Relaxed point defects in Zr6In2N (Fm-3m)

Each is one defect in a periodic cell, named by the atoms that it adds and removes. Nearby atoms may have rearranged, and its site needn't be the most stable one. Unless it was free, the lattice is the bulk crystal's, which may come from another functional.

One interstitial He atom (HeIn4N2Zr12), relaxed in r2SCAN with the lattice free:
19
Lattice="-4.5397 -0.0016 4.5397 4.5427 0 4.5427 0.0017 9.0383 -0.0017" pbc="T T T"
Zr -0.036 2.304 0.036
Zr -0.048 6.708 0.048
N -0.011 9.025 0.011
In -2.292 2.248 2.292
Zr -0.032 4.486 2.262
In 2.198 6.668 2.345
In -2.306 6.79 2.306
Zr 0.003 9.026 2.277
Zr -2.344 0.1 4.494
Zr 0.035 2.24 4.507
Zr 0.068 6.658 4.474
Zr 2.265 9.026 4.54
Zr -2.325 4.505 4.551
N -0.027 4.46 4.57
Zr 2.281 4.486 4.575
He -0.854 8.172 5.397
In -2.257 2.247 6.8
Zr 0.049 0.1 6.887
Zr -0.008 4.505 6.868

One interstitial O atom (In16N8OZr48, net moment 0.9 μB), relaxed in r2SCAN with the lattice free:
73
Lattice="-9.0063 0 9.0063 0 -9.0063 9.0063 18.0127 18.0127 -18.0127" pbc="T T T"
Zr 13.506 13.503 -11.28
In 15.747 11.261 -11.248
In 11.265 15.744 -11.248
N 9.003 8.999 -8.988
Zr 11.294 8.999 -8.998
Zr 13.506 11.229 -9.006
Zr 9.003 11.29 -8.998
Zr 11.233 13.503 -9.006
N 13.506 13.503 -9.006
Zr 9.003 8.999 -6.785
Zr 13.498 8.999 -6.794
In 11.265 11.261 -6.765
Zr 9.003 13.494 -6.794
In 6.753 15.756 -6.753
Zr 6.712 4.505 -4.503
N 9.003 4.515 -4.503
Zr 11.294 4.505 -4.503
Zr 4.508 6.708 -4.503
Zr 9.003 6.718 -4.503
Zr 13.498 6.708 -4.503
N 4.518 8.999 -4.503
Zr 6.721 8.999 -4.503
O 9.003 8.999 -4.503
Zr 11.285 8.999 -4.503
N 13.488 8.999 -4.503
Zr 4.508 11.29 -4.503
Zr 9.003 11.281 -4.503
Zr 6.712 13.494 -4.503
N 9.003 13.484 -4.503
Zr 4.5 4.496 -2.273
In 2.259 2.255 -2.241
Zr 9.003 4.505 -2.212
In 6.741 6.737 -2.241
Zr 4.508 8.999 -2.212
Zr 9.003 8.999 -2.222
Zr 6.712 -0.007 0.008
Zr 4.5 2.223 0
Zr 2.227 4.496 0
N 4.5 4.496 0
Zr 6.773 4.496 0
Zr -0.003 6.708 0.008
Zr 9.003 6.708 -0.009
Zr 4.5 6.769 0
Zr 6.712 8.999 -0.009
N 9.003 8.999 -0.019
Zr -0.003 -0.007 2.246
Zr 4.508 -0.007 2.212
In 6.741 2.255 2.241
Zr -0.003 4.505 2.212
In 2.259 6.737 2.241
In -2.253 2.243 2.253
In 2.246 2.243 2.253
Zr 4.5 4.496 2.273
Zr -0.003 -2.264 4.503
Zr -2.261 -0.007 4.503
Zr 2.254 -0.007 4.503
Zr -0.003 2.251 4.503
Zr -0.003 -4.519 6.794
In -2.253 -2.257 6.753
In 2.246 -2.257 6.753
Zr -4.515 -0.007 6.794
Zr -0.003 -0.007 6.761
In -2.253 2.243 6.753
In 2.246 2.243 6.753
Zr -0.003 -6.722 8.998
Zr -2.233 -4.51 9.006
Zr -4.506 -2.237 9.006
Zr -6.719 -0.007 8.998
In -2.265 -2.269 11.247
Zr -4.506 -4.51 11.279
In -6.76 -2.257 11.26
Zr -4.515 -6.722 13.509
Zr -6.719 -4.519 13.509

One interstitial B atom (BIn16N8Zr48, net moment 0.2 μB), relaxed in r2SCAN with the lattice free:
73
Lattice="-9.0271 0 9.0271 0 -9.0271 9.0271 18.0541 18.0541 -18.0541" pbc="T T T"
Zr 13.543 13.53 -11.329
Zr 9.038 11.322 -9.033
Zr 13.543 11.271 -9.033
Zr 11.246 13.53 -9.033
N 13.543 13.512 -9.033
Zr 13.543 9.026 -6.787
In 6.776 11.286 -6.773
In 11.287 11.282 -6.777
Zr 9.029 13.539 -6.795
Zr 9.038 9.026 -6.736
Zr 4.516 6.729 -4.51
Zr 13.543 6.729 -4.528
Zr 9.029 6.788 -4.519
N 4.516 9.026 -4.492
Zr 6.812 9.026 -4.51
Zr 11.246 9.026 -4.528
N 13.543 9.026 -4.546
Zr 4.516 11.322 -4.51
Zr 9.029 11.264 -4.519
Zr 6.754 13.539 -4.519
N 9.029 13.539 -4.519
Zr 4.516 4.521 -2.302
In 6.772 6.769 -2.262
In 11.283 6.766 -2.266
Zr 4.516 9.026 -2.251
Zr 9.02 9.026 -2.302
In 6.772 11.282 -2.262
Zr 9.029 4.512 -2.244
Zr 4.516 2.31 -0.006
Zr 2.219 4.521 -0.006
N 4.516 4.539 -0.006
Zr 6.812 4.521 -0.006
Zr 0.011 6.729 -0.006
Zr 9.02 6.729 -0.006
Zr 4.516 6.78 -0.006
N 0.029 9.026 -0.006
Zr 2.27 9.026 -0.006
Zr 6.761 9.026 -0.006
N 9.002 9.026 -0.006
Zr 0.002 4.512 2.232
Zr -0.007 -0.001 2.291
Zr 4.516 -0.001 2.305
In 2.256 2.259 2.254
Zr 4.516 4.521 2.291
In -2.251 6.766 2.254
In 2.26 6.769 2.25
In 6.772 6.769 2.25
Zr 0.002 -2.239 4.508
Zr -2.215 -0.001 4.499
Zr 2.219 -0.001 4.517
Zr 0.002 2.237 4.508
Zr -2.273 4.512 4.508
N 0.002 4.512 4.508
Zr 2.278 4.512 4.508
Zr -4.511 -0.001 6.71
Zr 0.011 -0.001 6.725
Zr 0.002 -4.515 6.783
In -2.251 -2.261 6.761
In 2.26 -2.258 6.765
In -2.251 2.259 6.761
In 2.26 2.255 6.765
Zr -0.007 -6.732 9.021
Zr -2.215 -4.524 9.021
Zr -4.511 -2.313 9.021
Zr -6.822 -0.001 9.021
B -4.511 -0.001 9.021
Zr -2.2 -0.001 9.021
In -2.255 -6.772 11.278
Zr -4.511 -4.524 11.318
In -6.771 -2.261 11.281
Zr -4.511 -6.732 13.526
Zr -6.749 -4.515 13.535
In -6.771 -6.768 15.788

One interstitial C atom (CIn16N8Zr48, net moment 3.6 μB), relaxed in r2SCAN with the lattice free:
73
Lattice="-9.0158 0 9.0158 0 -9.0158 9.0158 18.0316 18.0316 -18.0316" pbc="T T T"
Zr 13.525 15.734 -13.524
In 15.768 11.269 -11.264
Zr 13.52 13.517 -11.29
In 11.273 15.764 -11.264
N 9.013 9.009 -9.009
Zr 13.52 11.242 -9.016
Zr 11.246 13.517 -9.016
N 13.52 13.517 -9.016
Zr 9.013 15.734 -9.011
Zr 9.013 9.009 -6.778
Zr 13.525 9.009 -6.799
In 11.273 11.269 -6.768
Zr 9.013 13.521 -6.799
N 9.013 4.508 -4.508
Zr 9.013 6.739 -4.508
N 4.511 9.009 -4.508
Zr 6.742 9.009 -4.508
C 9.013 9.009 -4.508
Zr 11.283 9.009 -4.508
N 13.514 9.009 -4.508
Zr 9.013 11.279 -4.508
Zr 6.721 13.521 -4.508
N 9.013 13.51 -4.508
Zr 4.505 4.501 -2.275
In 2.257 2.253 -2.248
Zr 9.013 4.496 -2.217
In 6.752 6.749 -2.248
Zr 4.5 9.009 -2.217
Zr 9.013 9.009 -2.238
Zr 4.505 2.227 0
Zr -0.003 2.284 0.005
Zr 9.013 2.284 -0.005
Zr 2.23 4.501 0
N 4.505 4.501 0
Zr 6.779 4.501 0
Zr 4.505 6.775 0
Zr 2.288 9.009 -0.005
Zr 6.721 9.009 0.005
N 9.013 9.009 -0.007
Zr 4.5 -0.007 2.217
In 6.752 2.253 2.248
Zr -0.003 4.496 2.217
In 2.257 6.749 2.248
Zr -0.003 -0.007 2.259
In 2.25 2.247 2.254
Zr 4.505 4.501 2.274
In 6.759 6.755 2.254
Zr -0.003 -2.256 4.508
Zr 4.5 -2.298 4.508
Zr -2.252 -0.007 4.508
Zr 2.245 -0.007 4.508
Zr -0.003 2.242 4.508
Zr -4.507 2.284 4.508
Zr 4.5 2.284 4.508
Zr -2.294 4.496 4.508
Zr 2.288 4.496 4.508
Zr -0.003 -4.51 6.799
In -2.257 -2.261 6.761
In 2.25 -2.261 6.761
Zr -4.507 -0.007 6.799
Zr -0.003 -0.007 6.756
In -2.257 2.247 6.761
In 2.25 2.247 6.761
Zr -2.237 -4.515 9.016
Zr -0.003 -2.298 9.011
Zr -4.511 -2.24 9.016
Zr -6.728 -0.007 9.02
Zr -2.294 -0.007 9.011
In -2.257 -6.769 11.27
Zr -4.511 -4.515 11.29
In -6.765 -2.261 11.27
In -2.263 -2.267 11.263
Zr -6.728 -4.51 13.524

One interstitial F atom (FIn16N8Zr48, net moment 2.2 μB), relaxed in r2SCAN with the lattice free:
73
Lattice="-9.0156 0 9.0156 0 -9.0156 9.0156 18.0312 18.0312 -18.0312" pbc="T T T"
In 15.766 11.27 -11.262
Zr 13.52 13.516 -11.287
In 11.274 15.763 -11.262
Zr 11.313 9.009 -9.007
Zr 13.52 11.245 -9.016
Zr 9.012 11.309 -9.007
Zr 11.248 13.516 -9.016
N 13.52 13.516 -9.016
Zr 9.012 9.009 -6.865
Zr 13.511 9.009 -6.809
In 11.274 11.27 -6.769
Zr 9.012 13.508 -6.809
In 6.761 15.773 -6.759
Zr 6.712 4.51 -4.508
Zr 11.313 4.51 -4.508
Zr 4.513 6.708 -4.508
Zr 9.012 6.651 -4.508
Zr 13.511 6.708 -4.508
Zr 6.655 9.009 -4.508
F 9.012 9.009 -4.508
Zr 11.369 9.009 -4.508
Zr 4.513 11.309 -4.508
Zr 9.012 11.366 -4.508
Zr 6.712 13.508 -4.508
Zr 4.505 4.501 -2.272
In 2.258 2.254 -2.246
Zr 9.012 4.51 -2.207
In 6.751 6.747 -2.246
Zr 4.513 9.009 -2.207
Zr 9.012 9.009 -2.151
N -0.003 -0.007 0.026
Zr 6.712 -0.007 0.009
Zr 4.505 2.229 0
Zr 2.233 4.501 0
N 4.505 4.501 0
Zr 6.776 4.501 0
Zr -0.003 6.708 0.009
Zr 9.012 6.708 -0.009
Zr 4.505 6.773 0
Zr 6.712 9.009 -0.009
Zr -0.003 -0.007 2.247
Zr 4.513 -0.007 2.207
In 6.751 2.255 2.246
Zr -0.003 4.51 2.207
In 2.258 6.747 2.246
In -2.255 2.244 2.256
In 2.248 2.244 2.256
Zr 4.505 4.501 2.272
N -0.003 -4.488 4.508
Zr -0.003 -2.268 4.508
N -4.485 -0.007 4.508
Zr -2.264 -0.007 4.508
Zr 2.257 -0.007 4.508
N 4.478 -0.007 4.508
Zr -0.003 2.254 4.508
N -0.003 4.474 4.508
Zr -0.003 -4.524 6.808
In -2.255 -2.258 6.759
In 2.248 -2.258 6.759
Zr -4.52 -0.007 6.808
Zr -0.003 -0.007 6.768
In -2.255 2.244 6.759
In 2.248 2.244 6.759
Zr -0.003 -6.722 9.007
Zr -2.239 -4.515 9.015
Zr -4.511 -2.243 9.015
Zr -6.718 -0.007 9.007
N -0.003 -0.007 8.989
Zr -4.511 -4.515 11.287
In -6.768 -2.258 11.272
In -2.265 -2.268 11.262
Zr -4.52 -6.722 13.523
Zr -6.718 -4.524 13.523
